Relaxed point defects in BaMgO2 (P3121)

Each is one defect in a periodic cell, named by the atoms that it adds and removes. Nearby atoms may have rearranged, and its site needn't be the most stable one. Unless it was free, the lattice is the bulk crystal's, which may come from another functional.

One interstitial Cl atom (Ba18ClMg18O36, charge -1), relaxed in r2SCAN:
73
Lattice="8.852 5.1107 0 0 10.2214 0 0 0 13.5059" pbc="T T T"
Cl 0.347 0.604 0
Ba 1.885 3.266 0
Ba 4.819 8.348 0.001
Ba 7.742 13.409 0
O 0.754 5.74 0.286
O 3.754 10.845 0.297
O 6.311 5.913 0.38
Mg 1.699 7.232 1.117
Mg 7.543 7.264 1.12
Mg 4.62 12.353 1.122
O 6.338 12.399 2.027
O 3.363 7.278 2.117
O 0.342 2.48 2.189
Ba 4.905 5.083 2.308
Ba 7.97 10.15 2.298
Ba 2.089 10.227 2.329
O 3.399 2.837 2.51
O 0.462 8.038 2.457
O 6.341 8.073 2.536
Mg 1.713 2.992 3.444
Mg 4.641 8.042 3.414
Mg 7.601 13.162 3.355
O 6.75 4.445 4.232
O 0.937 4.514 4.348
O 3.783 9.533 4.314
Ba 1.925 6.94 4.503
Ba 7.833 6.904 4.469
Ba 4.915 11.973 4.49
O 1.689 1.532 4.791
O 4.622 6.629 4.804
O 7.604 11.756 4.76
Mg 5.504 5.122 5.62
Mg 2.529 10.255 5.676
Mg 8.447 10.26 5.653
O 4.66 3.586 6.425
O 1.648 8.743 6.497
O 7.564 8.739 6.456
Ba 1.967 3.41 6.752
Ba 4.887 8.468 6.752
Ba 7.843 13.587 6.752
O 6.745 5.8 7.008
O 3.785 10.921 7.049
O 0.774 5.829 7.08
Mg 7.616 7.319 7.829
Mg 1.682 7.328 7.885
Mg 4.66 12.446 7.851
O 0.481 2.231 8.715
O 3.428 7.318 8.702
O 6.377 12.465 8.744
Ba 5.045 5.138 9.002
Ba 2.059 10.237 9.036
Ba 7.908 10.244 9.015
O 3.439 3.07 9.157
O 6.363 8.044 9.191
O 0.473 8.068 9.273
Mg 1.733 2.981 10.062
Mg 4.643 8.042 10.091
Mg 7.596 13.164 10.15
O 0.757 4.363 10.996
O 6.729 4.42 11.049
O 3.82 9.529 10.97
Ba 1.948 6.791 11.197
Ba 7.809 6.925 11.177
Ba 4.802 11.98 11.208
O 1.976 1.538 11.317
O 4.621 6.553 11.388
O 7.566 11.688 11.478
Mg 5.412 5.088 12.389
Mg 2.518 10.166 12.385
Mg 8.386 10.178 12.383
O 1.963 8.424 13.126
O 4.592 3.524 13.219
O 7.513 8.675 13.209

One interstitial Cl atom (Ba18ClMg18O36, charge +1), relaxed in r2SCAN:
73
Lattice="8.852 5.1107 0 0 10.2214 0 0 0 13.5059" pbc="T T T"
Cl 0.934 1.605 0.008
Ba 4.795 8.294 0.001
Ba 7.878 13.634 0.004
O 6.609 5.863 0.237
O 3.978 10.796 0.231
O 0.659 5.925 0.343
Mg 7.491 7.349 1.073
Mg 4.7 12.37 1.08
Mg 1.652 7.329 1.205
O 0.426 2.066 1.897
O 6.382 12.527 2.038
O 3.399 7.188 2.05
Ba 5.137 5.074 2.325
Ba 2.214 10.173 2.29
Ba 7.774 10.258 2.254
O 3.393 2.953 2.369
O 6.391 7.944 2.57
O 0.509 8.138 2.583
Mg 1.703 2.92 3.303
Mg 4.653 7.978 3.413
Mg 7.63 13.179 3.429
O 0.733 4.352 4.153
O 6.711 4.401 4.339
O 3.851 9.529 4.253
Ba 1.931 6.806 4.501
Ba 4.88 12.039 4.522
Ba 7.843 6.841 4.56
O 1.714 1.492 4.667
O 4.61 6.59 4.809
O 7.547 11.703 4.76
Mg 2.534 10.199 5.588
Mg 8.409 10.181 5.596
Mg 5.451 5.105 5.704
O 1.661 8.703 6.447
O 7.612 8.674 6.516
O 4.571 3.597 6.552
Ba 1.908 3.293 6.756
Ba 4.901 8.475 6.757
Ba 7.83 13.551 6.756
O 0.84 5.75 6.961
O 3.717 10.923 6.998
O 6.717 5.786 7.065
Mg 1.706 7.266 7.808
Mg 7.577 7.287 7.926
Mg 4.623 12.367 7.916
O 3.413 7.283 8.703
O 0.448 2.223 8.846
O 6.373 12.382 8.752
Ba 2.013 10.209 8.95
Ba 4.941 5.071 9.012
Ba 7.996 10.238 8.989
O 0.467 8.006 9.173
O 6.341 8.091 9.264
O 3.413 2.809 9.358
Mg 4.595 8.01 10.099
Mg 7.61 13.192 10.083
Mg 1.688 2.931 10.208
O 6.807 4.506 10.928
O 3.694 9.498 10.942
O 0.868 4.413 11.138
Ba 1.834 6.984 11.184
Ba 7.724 6.997 11.228
Ba 5.005 11.854 11.253
O 4.533 6.528 11.462
O 7.668 11.786 11.475
O 1.596 1.403 11.617
Mg 5.535 5.089 12.307
Mg 2.628 10.156 12.439
Mg 8.372 10.25 12.432
O 4.818 3.523 13.165
O 1.783 8.648 13.276
O 7.371 8.837 13.281
Ba 2.355 4.061 13.5

One interstitial Cl atom (Ba18ClMg18O36, charge +3), relaxed in r2SCAN:
73
Lattice="8.852 5.1107 0 0 10.2214 0 0 0 13.5059" pbc="T T T"
O 6.722 5.84 0.146
O 3.578 11.188 0.059
O 0.815 5.852 0.193
Mg 1.751 7.264 1.121
Mg 7.656 7.255 1.097
Mg 4.689 12.424 1.121
O 6.489 12.713 1.869
O 0.542 2.245 1.957
O 3.485 7.242 1.953
Ba 5.116 5.104 2.227
Ba 2.032 10.226 2.235
Ba 8.085 10.217 2.228
Cl 5.12 10.222 2.259
O 3.487 2.958 2.517
O 0.54 7.997 2.508
O 6.469 7.707 2.581
Mg 4.676 8.005 3.345
Mg 1.75 2.962 3.353
Mg 7.651 13.182 3.371
O 0.835 4.398 4.261
O 6.727 4.38 4.32
O 3.548 9.241 4.411
Ba 1.973 6.887 4.534
Ba 7.9 6.839 4.552
Ba 4.873 12.076 4.601
O 1.753 1.519 4.706
O 4.646 6.604 4.75
O 7.554 11.718 4.7
Mg 8.405 10.226 5.594
Mg 5.468 5.122 5.652
Mg 2.448 10.228 5.676
O 7.605 8.702 6.48
O 4.631 3.634 6.565
O 1.59 8.751 6.56
Ba 4.907 8.472 6.742
Ba 1.927 3.378 6.75
Ba 7.802 13.548 6.755
O 0.785 5.829 6.968
O 6.714 5.817 7.01
O 3.74 10.945 6.982
Mg 1.686 7.279 7.878
Mg 7.604 7.294 7.871
Mg 4.631 12.393 7.908
O 0.483 2.228 8.714
O 3.433 7.312 8.691
O 6.369 12.403 8.746
Ba 4.987 5.117 8.984
Ba 2.017 10.221 8.993
Ba 7.948 10.227 8.983
O 6.375 8.052 9.228
O 3.418 2.902 9.277
O 0.481 7.993 9.267
Mg 1.678 2.938 10.104
Mg 4.633 8.054 10.071
Mg 7.598 13.154 10.103
O 0.785 4.399 11.004
O 6.73 4.424 10.958
O 3.751 9.515 10.982
Ba 1.941 6.844 11.228
Ba 7.797 6.913 11.208
Ba 4.906 11.977 11.228
O 1.58 1.475 11.437
O 4.62 6.595 11.422
O 7.58 11.734 11.486
Mg 5.468 5.103 12.312
Mg 2.464 10.222 12.297
Mg 8.398 10.227 12.372
O 4.657 3.612 13.223
O 1.784 8.705 13.274
O 7.58 8.729 13.288
Ba 1.968 3.338 13.449
Ba 4.871 8.376 13.393
Ba 7.911 13.598 13.421

One interstitial Cl atom (Ba18ClMg18O36, atomic moments summing to 0.9 μB), relaxed in r2SCAN:
73
Lattice="8.852 5.1107 0 0 10.2214 0 0 0 13.5059" pbc="T T T"
Ba 1.99 3.357 0.026
Ba 4.899 8.432 0.05
Ba 7.849 13.502 0.021
O 6.836 5.712 0.2
O 0.844 5.792 0.228
O 3.802 10.883 0.293
Mg 7.639 7.226 1.085
Mg 1.709 7.281 1.122
Mg 4.67 12.374 1.171
O 0.47 2.246 2.024
O 3.409 7.254 2.006
O 6.384 12.378 2.076
Ba 5.027 5.155 2.217
Ba 1.981 10.245 2.2
Ba 8.006 10.203 2.189
O 6.277 7.752 2.361
O 0.447 8.041 2.443
O 3.416 2.921 2.506
Mg 1.697 2.963 3.401
Mg 4.622 8.021 3.401
Mg 7.617 13.195 3.399
O 0.833 4.474 4.234
O 6.683 4.458 4.247
O 3.479 9.442 4.155
Ba 7.828 6.899 4.508
Ba 1.898 6.952 4.518
Ba 4.821 12.137 4.527
Cl 6.282 9.579 4.576
O 1.672 1.561 4.805
O 4.57 6.633 4.822
O 7.835 11.971 4.905
Mg 5.453 5.136 5.648
Mg 2.494 10.235 5.652
Mg 8.473 10.266 5.655
O 4.644 3.625 6.556
O 1.708 8.74 6.607
O 7.898 8.683 6.701
Ba 1.921 3.344 6.822
Ba 7.868 13.653 6.844
Ba 4.842 8.378 6.878
O 6.682 5.856 7.022
O 3.807 10.897 6.983
O 0.887 5.783 7.065
Mg 1.708 7.278 7.942
Mg 4.679 12.373 7.89
Mg 7.638 7.23 7.973
O 0.505 2.075 8.843
O 3.426 7.28 8.845
O 6.406 12.385 8.761
Ba 4.975 5.073 9.039
Ba 2.11 10.192 9.043
Ba 7.973 10.215 9.03
O 3.447 2.853 9.282
O 0.495 8.023 9.316
O 6.392 7.993 9.305
Mg 1.729 2.888 10.177
Mg 4.68 8.005 10.208
Mg 7.61 13.123 10.153
O 0.853 4.405 10.99
O 6.704 4.393 10.971
O 3.81 9.523 11.029
Ba 7.879 6.819 11.286
Ba 1.953 6.866 11.287
Ba 4.915 11.959 11.288
O 7.579 11.694 11.527
O 1.714 1.508 11.585
O 4.633 6.586 11.578
Mg 5.51 5.067 12.387
Mg 2.562 10.204 12.408
Mg 8.452 10.184 12.363
O 1.686 8.702 13.247
O 4.675 3.566 13.281
O 7.609 8.686 13.252

One interstitial Cl atom (Ba18ClMg18O36, charge +2, atomic moments summing to 2.6 μB), loosely relaxed in r2SCAN:
73
Lattice="8.852 5.1107 0 0 10.2214 0 0 0 13.5059" pbc="T T T"
O 3.585 11.183 0.058
O 0.818 5.832 0.212
O 6.724 5.82 0.162
Mg 1.741 7.265 1.123
Mg 7.655 7.25 1.09
Mg 4.673 12.446 1.138
O 0.544 2.226 1.939
O 3.483 7.234 1.949
O 6.469 12.689 1.89
Ba 5.104 5.108 2.229
Ba 1.939 10.229 2.224
Ba 8.087 10.217 2.233
Cl 5.044 10.222 2.267
O 3.487 2.974 2.526
O 0.541 8.012 2.52
O 6.469 7.741 2.58
Mg 1.741 2.953 3.343
Mg 4.675 7.975 3.335
Mg 7.658 13.196 3.379
O 0.815 4.384 4.257
O 6.713 4.4 4.299
O 3.577 9.257 4.405
Ba 1.95 6.835 4.506
Ba 7.904 6.845 4.55
Ba 4.878 12.141 4.62
O 1.757 1.504 4.69
O 7.55 11.712 4.683
O 4.629 6.637 4.776
Mg 8.39 10.22 5.601
Mg 5.479 5.143 5.662
Mg 2.466 10.256 5.691
O 1.632 8.732 6.5
O 7.587 8.703 6.486
O 4.604 3.661 6.553
Ba 7.811 13.551 6.747
Ba 1.936 3.397 6.758
Ba 4.917 8.486 6.786
O 0.789 5.824 6.965
O 6.753 5.802 7.01
O 3.76 10.943 6.989
Mg 1.699 7.281 7.862
Mg 7.613 7.29 7.88
Mg 4.634 12.415 7.898
O 0.498 2.212 8.721
O 3.432 7.303 8.705
O 6.378 12.4 8.732
Ba 5.008 5.113 8.986
Ba 2.032 10.221 8.989
Ba 7.941 10.22 8.989
O 0.493 8.012 9.242
O 6.375 8.042 9.238
O 3.435 2.919 9.283
Mg 1.694 2.94 10.11
Mg 4.635 8.034 10.083
Mg 7.61 13.156 10.09
O 0.793 4.4 11.007
O 6.751 4.423 10.961
O 3.763 9.512 10.982
Ba 1.932 6.835 11.216
Ba 7.808 6.907 11.223
Ba 4.926 11.964 11.197
O 4.609 6.576 11.436
O 1.612 1.484 11.465
O 7.588 11.742 11.485
Mg 5.482 5.087 12.311
Mg 2.467 10.198 12.283
Mg 8.395 10.226 12.372
O 4.654 3.584 13.215
O 1.764 8.719 13.284
O 7.543 8.737 13.291
Ba 4.865 8.332 13.371
Ba 7.907 13.6 13.415
Ba 1.95 3.379 13.461

One interstitial B atom (BBa18Mg18O36, charge +3), loosely relaxed in r2SCAN:
73
Lattice="8.852 5.1107 0 0 10.2214 0 0 0 13.5059" pbc="T T T"
Ba 4.842 8.457 0.052
O 0.776 5.773 0.241
O 3.839 10.951 0.195
O 6.533 5.273 0.587
B 5.911 4.031 0.751
Mg 1.752 7.21 1.149
Mg 7.522 7.129 1.201
Mg 4.533 12.358 1.2
O 6.309 13.26 1.623
O 0.423 2.098 2
O 3.389 7.37 2.127
Ba 8.013 10.146 2.251
Ba 2.073 10.176 2.287
O 0.415 8.058 2.359
O 6.328 7.989 2.482
O 3.385 2.764 2.568
Ba 4.455 5.152 2.8
Mg 7.576 13.327 3.272
Mg 1.628 2.857 3.397
Mg 4.659 8.12 3.464
O 0.878 4.49 4.136
O 6.589 4.412 4.291
O 3.742 9.604 4.283
Ba 7.79 6.834 4.529
O 7.509 11.718 4.478
Ba 1.835 7.047 4.557
Ba 4.864 12.002 4.698
O 1.578 1.516 4.806
O 4.578 6.687 4.887
Mg 8.391 10.251 5.509
Mg 2.475 10.276 5.675
Mg 5.469 5.167 5.752
O 7.582 8.738 6.415
O 4.575 3.667 6.565
O 1.65 8.767 6.554
Ba 1.901 3.411 6.748
Ba 7.83 13.554 6.734
Ba 4.879 8.544 6.815
O 0.725 5.907 6.904
O 6.795 5.779 7.041
O 3.739 10.987 7.024
Mg 7.635 7.329 7.816
Mg 1.698 7.293 7.882
Mg 4.613 12.447 7.94
O 0.496 2.248 8.742
O 6.385 12.417 8.726
O 3.432 7.264 8.775
Ba 5.045 5.139 8.967
Ba 2.008 10.21 8.996
Ba 7.979 10.212 8.96
O 6.393 8.05 9.192
O 0.516 7.964 9.33
O 3.487 2.974 9.374
Mg 1.734 2.905 10.142
Mg 4.689 8.077 10.104
Mg 7.602 13.108 10.088
O 3.852 9.594 10.928
O 0.814 4.335 11.053
O 6.808 4.387 11.064
Ba 7.862 6.93 11.054
Ba 2.053 6.694 11.162
Ba 4.953 11.924 11.198
O 1.635 1.437 11.529
O 4.743 6.687 11.534
O 7.575 11.652 11.496
Mg 5.522 5.154 12.246
Mg 2.615 10.19 12.32
Mg 8.38 10.115 12.372
Ba 8.351 13.513 13.139
O 7.62 8.47 13.236
O 1.98 8.587 13.219
Ba 1.764 3.213 13.499
O 4.808 3.753 13.461

One interstitial B atom (BBa18Mg18O36, charge +1), loosely relaxed in r2SCAN:
73
Lattice="8.852 5.1107 0 0 10.2214 0 0 0 13.5059" pbc="T T T"
O 0.734 5.881 0.202
O 6.717 5.703 0.253
O 4.206 11.01 0.525
B 5.56 10.935 1.01
Mg 4.36 2.63 1.144
Mg 7.676 7.144 1.129
Mg 1.686 7.301 1.124
O 6.064 12.086 1.708
O 0.542 2.144 2.02
O 3.382 7.403 2.06
Ba 5.003 5.313 2.296
Ba 2.039 10.144 2.348
Ba 8.036 10.067 2.254
O 6.422 7.808 2.525
O 0.375 8 2.451
O 3.407 3.186 2.654
Mg 1.683 2.935 3.43
Mg 4.693 8.106 3.399
Mg 7.57 13.075 3.384
O 6.632 4.321 4.179
O 0.808 4.39 4.322
O 3.785 9.543 4.292
Ba 1.961 6.835 4.523
Ba 4.798 12.009 4.538
Ba 7.868 6.821 4.559
O 7.473 11.638 4.675
O 1.698 1.475 4.76
O 4.64 6.63 4.764
Mg 5.457 5.086 5.617
Mg 8.379 10.204 5.631
Mg 2.523 10.204 5.668
O 4.577 3.614 6.496
O 1.643 8.693 6.468
O 7.586 8.672 6.508
Ba 7.832 13.526 6.734
Ba 1.902 3.353 6.778
Ba 4.917 8.464 6.766
O 0.759 5.83 7.011
O 6.754 5.757 6.971
O 3.764 10.909 7.035
Mg 7.623 7.246 7.879
Mg 1.686 7.305 7.877
Mg 4.633 12.422 7.878
O 6.379 12.424 8.713
O 0.493 2.145 8.789
O 3.421 7.363 8.752
Ba 4.999 5.142 8.978
Ba 2.092 10.209 9.024
Ba 7.918 10.198 9.004
O 6.402 7.985 9.248
O 3.434 2.95 9.26
O 0.509 8.062 9.276
Mg 1.722 2.933 10.147
Mg 4.681 8.056 10.129
Mg 7.612 13.151 10.074
O 0.786 4.409 11.004
O 6.712 4.367 11.005
O 3.897 9.568 11.067
Ba 1.939 6.83 11.238
Ba 7.872 6.801 11.196
Ba 4.919 12.073 11.223
O 4.648 6.597 11.441
O 7.578 11.724 11.435
O 1.802 1.521 11.573
Mg 5.461 5.11 12.345
Mg 2.612 10.198 12.368
Mg 8.298 10.207 12.377
O 4.389 3.74 13.136
O 7.775 8.505 13.209
O 1.745 8.785 13.306
Ba 7.9 13.53 13.405
Ba 1.743 3.43 13.453
Ba 4.984 8.294 13.495

One interstitial B atom (BBa18Mg18O36, charge +2, atomic moments summing to 0.3 μB), loosely relaxed in r2SCAN:
73
Lattice="8.852 5.1107 0 0 10.2214 0 0 0 13.5059" pbc="T T T"
Ba 4.85 8.559 0.071
O 3.617 11.098 0.12
O 0.796 5.762 0.254
O 6.518 5.381 0.493
B 5.908 4.145 0.751
Mg 1.756 7.218 1.146
Mg 7.53 7.119 1.182
Mg 4.675 12.222 1.259
O 6.312 13.472 1.694
O 0.433 2.105 2
O 3.407 7.376 2.107
Ba 8.044 10.092 2.256
Ba 2.105 10.181 2.273
O 0.418 8.05 2.368
O 6.356 7.918 2.509
O 3.42 2.737 2.577
Ba 4.466 5.116 2.823
Mg 7.574 13.33 3.285
Mg 1.656 2.844 3.398
Mg 4.675 8.112 3.455
O 0.942 4.475 4.185
O 3.721 9.543 4.333
O 6.617 4.407 4.353
Ba 7.801 6.804 4.519
Ba 1.838 7.058 4.548
O 7.571 11.727 4.512
Ba 4.888 11.936 4.673
O 1.586 1.502 4.807
O 4.571 6.66 4.88
Mg 8.425 10.247 5.524
Mg 2.47 10.267 5.686
Mg 5.468 5.16 5.768
O 7.566 8.738 6.39
O 4.584 3.651 6.573
O 1.625 8.771 6.566
Ba 1.926 3.421 6.718
Ba 7.82 13.542 6.728
Ba 4.873 8.536 6.805
O 0.747 5.897 6.927
O 3.73 10.98 7.034
O 6.784 5.779 7.064
Mg 7.623 7.343 7.801
Mg 1.697 7.298 7.889
Mg 4.613 12.435 7.947
O 0.487 2.28 8.703
O 6.385 12.41 8.724
O 3.431 7.272 8.774
Ba 5.026 5.139 8.966
Ba 1.984 10.221 8.995
Ba 7.976 10.228 8.968
O 6.384 8.073 9.176
O 0.517 7.974 9.329
O 3.491 2.965 9.387
Mg 1.717 2.901 10.118
Mg 4.681 8.097 10.099
Mg 7.605 13.099 10.088
O 3.835 9.607 10.924
O 0.826 4.333 11.041
O 6.782 4.372 11.045
Ba 7.842 6.922 11.058
Ba 2.021 6.714 11.179
Ba 4.948 11.916 11.246
O 1.561 1.406 11.447
O 4.72 6.716 11.519
O 7.585 11.622 11.465
Mg 5.501 5.18 12.218
Mg 2.538 10.188 12.279
Mg 8.405 10.102 12.387
O 7.617 8.464 13.225
O 1.945 8.576 13.197
Ba 8.278 13.431 13.191
Ba 1.856 3.131 13.495
O 4.835 3.78 13.458

One interstitial Fe atom (Ba18FeMg18O36, charge +2, atomic moments summing to 3.8 μB), relaxed in r2SCAN:
73
Lattice="8.852 5.1107 0 0 10.2214 0 0 0 13.5059" pbc="T T T"
O 7.208 5.734 0.158
O 0.763 5.975 0.18
O 3.875 10.909 0.228
Mg 1.629 7.422 1.124
Mg 7.586 7.419 1.11
Mg 4.631 12.417 1.156
O 0.596 2.003 1.602
O 3.41 7.422 1.91
O 6.323 12.411 2.083
Ba 5.058 5.109 2.294
Ba 7.877 10.281 2.27
Ba 2.208 10.146 2.371
O 3.401 2.991 2.476
O 6.394 7.947 2.505
O 0.458 8.021 2.556
Mg 1.649 2.855 3.266
Mg 4.654 8.017 3.374
Mg 7.587 13.157 3.425
O 0.687 4.296 4.118
O 6.648 4.38 4.295
O 3.863 9.517 4.294
Ba 1.915 6.775 4.496
O 1.643 1.418 4.639
Ba 7.803 6.812 4.555
Ba 4.882 12.026 4.556
O 4.585 6.561 4.704
O 7.555 11.694 4.764
Mg 2.514 10.173 5.604
Mg 8.399 10.155 5.58
Mg 5.395 5.083 5.664
O 7.598 8.645 6.48
O 1.673 8.656 6.461
O 4.518 3.603 6.561
Ba 1.873 3.249 6.741
Ba 4.871 8.441 6.741
Ba 7.817 13.544 6.741
O 0.859 5.717 6.921
O 6.658 5.779 7.023
O 3.685 10.905 7.002
Mg 1.702 7.215 7.821
Mg 7.55 7.267 7.879
Mg 4.593 12.352 7.903
O 6.348 12.392 8.719
O 0.405 2.135 8.842
O 3.387 7.252 8.78
Ba 1.994 10.164 8.928
Ba 7.97 10.242 8.927
Ba 4.906 5.046 8.989
O 0.466 7.949 9.189
O 6.309 8.105 9.19
O 3.374 2.744 9.364
Mg 4.613 8.041 10.109
Mg 7.597 13.151 10.06
Mg 1.645 2.857 10.216
O 6.715 4.408 10.929
O 0.888 4.442 11.009
O 3.683 9.513 10.979
Ba 7.68 6.988 11.113
Ba 1.892 6.939 11.191
Ba 4.961 11.967 11.215
O 7.582 11.682 11.401
O 4.72 6.666 11.573
O 1.436 1.519 11.88
Mg 8.434 10.22 12.328
Mg 5.61 5.124 12.36
Mg 2.63 10.28 12.374
O 4.788 3.652 13.305
O 7.508 8.811 13.256
O 1.359 9.112 13.328
Fe 0.388 0.674 13.496
Ba 2.096 3.635 13.495
Ba 4.915 8.517 13.494
Ba 7.659 13.271 13.495

One interstitial Fe atom (Ba18FeMg18O36, charge +4, atomic moments summing to 3.9 μB), loosely relaxed in r2SCAN:
73
Lattice="8.852 5.1107 0 0 10.2214 0 0 0 13.5059" pbc="T T T"
Fe 0.41 0.703 0
Ba 2.133 3.687 0.001
O 7.341 5.758 0.048
Ba 4.918 8.509 0
Ba 7.657 13.255 0
O 0.772 6.007 0.182
O 3.887 10.921 0.219
Mg 7.597 7.424 1.11
Mg 1.633 7.41 1.179
Mg 4.638 12.421 1.163
O 0.63 1.879 1.523
O 3.423 7.45 1.928
O 6.322 12.427 2.104
Ba 5.036 5.1 2.33
Ba 7.845 10.294 2.282
Ba 2.289 10.117 2.436
O 3.387 2.995 2.461
O 6.42 7.888 2.52
O 0.479 8.032 2.593
Mg 1.674 2.843 3.296
Mg 4.686 7.998 3.397
Mg 7.605 13.163 3.436
O 0.656 4.261 4.097
O 6.632 4.353 4.327
O 3.923 9.504 4.342
Ba 1.911 6.753 4.493
O 1.647 1.398 4.633
Ba 7.801 6.779 4.58
Ba 4.894 12.021 4.566
O 4.576 6.54 4.711
O 7.558 11.688 4.767
Mg 8.387 10.139 5.562
Mg 2.52 10.164 5.601
Mg 5.374 5.074 5.676
O 1.712 8.635 6.479
O 7.651 8.617 6.498
O 4.537 3.584 6.605
Ba 1.86 3.216 6.752
Ba 4.867 8.426 6.755
Ba 7.801 13.506 6.754
O 0.839 5.718 6.9
O 6.63 5.798 7.023
O 3.643 10.93 7.007
Mg 1.714 7.188 7.828
Mg 7.55 7.261 7.904
Mg 4.593 12.329 7.942
O 6.348 12.387 8.738
O 3.381 7.23 8.796
O 0.395 2.124 8.872
Ba 1.975 10.14 8.923
Ba 7.965 10.245 8.942
Ba 4.899 5.03 9.008
O 0.46 7.914 9.177
O 6.275 8.143 9.163
O 3.37 2.694 9.409
Mg 4.589 8.054 10.109
Mg 7.602 13.162 10.069
Mg 1.633 2.868 10.211
O 6.722 4.426 10.911
O 0.909 4.427 11.046
O 3.628 9.501 10.987
Ba 7.62 7.039 11.068
Ba 1.902 6.91 11.175
Ba 4.999 11.936 11.226
O 7.608 11.685 11.403
O 4.746 6.686 11.577
O 1.318 1.482 11.982
Mg 5.607 5.117 12.326
Mg 8.444 10.222 12.343
Mg 2.637 10.289 12.396
O 4.823 3.669 13.323
O 7.521 8.821 13.287
O 1.322 9.233 13.457

One interstitial Fe atom (Ba18FeMg18O36, atomic moments summing to 2.2 μB), loosely relaxed in r2SCAN:
73
Lattice="8.852 5.1107 0 0 10.2214 0 0 0 13.5059" pbc="T T T"
Ba 1.937 3.352 -0.001
Ba 4.959 8.587 -0.001
Ba 7.466 12.939 0
Fe 8.792 15.222 0.008
O 7.033 5.691 0.177
O 0.741 5.894 0.172
O 3.7 10.947 0.333
Mg 7.696 7.32 1.088
Mg 1.628 7.356 1.13
Mg 4.568 12.403 1.232
O 3.422 7.379 1.88
O 0.469 2.464 2.099
Ba 5.081 5.162 2.224
O 6.272 12.265 2.157
Ba 8.042 10.167 2.339
Ba 1.941 10.281 2.344
O 6.361 7.976 2.417
O 3.443 3.044 2.573
O 0.471 7.838 2.607
Mg 4.627 8.064 3.317
Mg 7.582 13.114 3.415
Mg 1.739 3.022 3.452
O 6.759 4.448 4.217
O 0.853 4.479 4.347
O 3.749 9.511 4.265
Ba 7.829 6.916 4.486
Ba 4.886 11.964 4.527
Ba 1.972 6.888 4.556
O 4.653 6.628 4.689
O 1.678 1.526 4.772
O 7.541 11.74 4.845
Mg 5.486 5.117 5.576
Mg 2.523 10.232 5.653
Mg 8.425 10.26 5.692
O 4.621 3.625 6.44
O 1.69 8.723 6.533
O 7.549 8.725 6.48
Ba 7.862 13.613 6.75
Ba 1.951 3.379 6.754
Ba 4.874 8.442 6.753
O 6.707 5.824 6.973
O 3.782 10.901 7.023
O 0.829 5.814 7.064
Mg 4.672 12.427 7.813
Mg 1.687 7.31 7.928
Mg 7.596 7.301 7.852
O 0.477 2.221 8.733
O 6.397 12.406 8.659
O 3.411 7.346 8.816
Ba 4.974 5.155 8.952
Ba 2.073 10.247 9.016
Ba 7.917 10.218 8.979
O 3.453 2.979 9.158
O 6.361 8.005 9.241
O 0.473 8.08 9.288
Mg 1.747 3.018 10.05
Mg 7.566 13.123 10.09
Mg 4.669 8.04 10.188
O 6.551 4.324 10.902
O 0.913 4.501 10.934
O 3.723 9.496 11.089
Ba 7.927 6.825 11.165
Ba 4.776 12.05 11.167
Ba 1.925 6.977 11.283
O 1.896 1.639 11.403
O 7.48 11.564 11.35
O 4.676 6.653 11.624
Mg 8.455 10.159 12.273
Mg 5.555 5.09 12.377
Mg 2.49 10.329 12.417
O 7.63 8.677 13.172
O 4.732 3.592 13.335
O 1.417 8.936 13.33

One interstitial Fe atom (Ba18FeMg18O36, charge -2, atomic moments summing to 1.8 μB), loosely relaxed in r2SCAN:
73
Lattice="8.852 5.1107 0 0 10.2214 0 0 0 13.5059" pbc="T T T"
Ba 1.916 3.326 -0.001
O 6.93 5.687 0.144
O 0.71 5.884 0.193
O 3.733 10.921 0.326
Mg 7.734 7.261 1.051
Mg 1.644 7.314 1.152
Mg 4.591 12.386 1.209
O 3.428 7.331 1.927
O 0.439 2.551 2.158
Ba 5.088 5.155 2.206
O 6.281 12.318 2.161
Ba 8.021 10.154 2.311
Ba 1.886 10.303 2.298
O 6.356 7.931 2.391
O 3.443 3.008 2.545
O 0.486 7.803 2.627
Mg 4.642 8.069 3.319
Mg 7.599 13.129 3.419
Mg 1.758 3.059 3.463
O 6.754 4.453 4.226
O 3.734 9.511 4.254
O 0.855 4.499 4.372
Ba 1.99 6.886 4.55
Ba 7.837 6.924 4.464
Ba 4.879 11.954 4.496
O 4.689 6.653 4.702
O 1.701 1.553 4.761
O 7.533 11.754 4.846
Mg 5.478 5.118 5.582
Mg 2.5 10.232 5.637
Mg 8.405 10.265 5.696
O 4.64 3.595 6.422
O 1.7 8.703 6.521
O 7.57 8.707 6.494
Ba 1.948 3.383 6.753
Ba 4.879 8.463 6.756
Ba 7.857 13.618 6.753
O 6.688 5.828 6.983
O 3.754 10.913 7.011
O 0.79 5.818 7.084
Mg 4.688 12.413 7.809
Mg 1.693 7.303 7.924
Mg 7.611 7.283 7.871
O 0.495 2.252 8.749
O 6.415 12.397 8.655
O 3.414 7.383 8.81
Ba 4.97 5.163 8.957
Ba 2.08 10.246 9.038
Ba 7.909 10.196 9.014
O 3.466 2.994 9.13
O 6.364 7.988 9.248
O 0.472 8.075 9.274
Mg 1.769 3.06 10.042
Mg 7.565 13.147 10.087
Mg 4.666 8.058 10.188
O 6.491 4.307 10.887
O 0.889 4.491 10.97
O 3.699 9.483 11.106
Ba 7.977 6.78 11.211
Ba 4.791 12.039 11.191
O 1.998 1.664 11.346
Ba 1.911 6.995 11.303
O 7.528 11.598 11.344
O 4.631 6.64 11.582
Mg 8.425 10.169 12.301
Mg 5.5 5.086 12.357
Mg 2.44 10.337 12.445
O 7.588 8.686 13.179
O 4.721 3.568 13.322
O 1.496 8.848 13.359
Ba 4.93 8.543 13.504
Ba 7.518 13.063 13.499
Fe 8.835 15.246 13.491
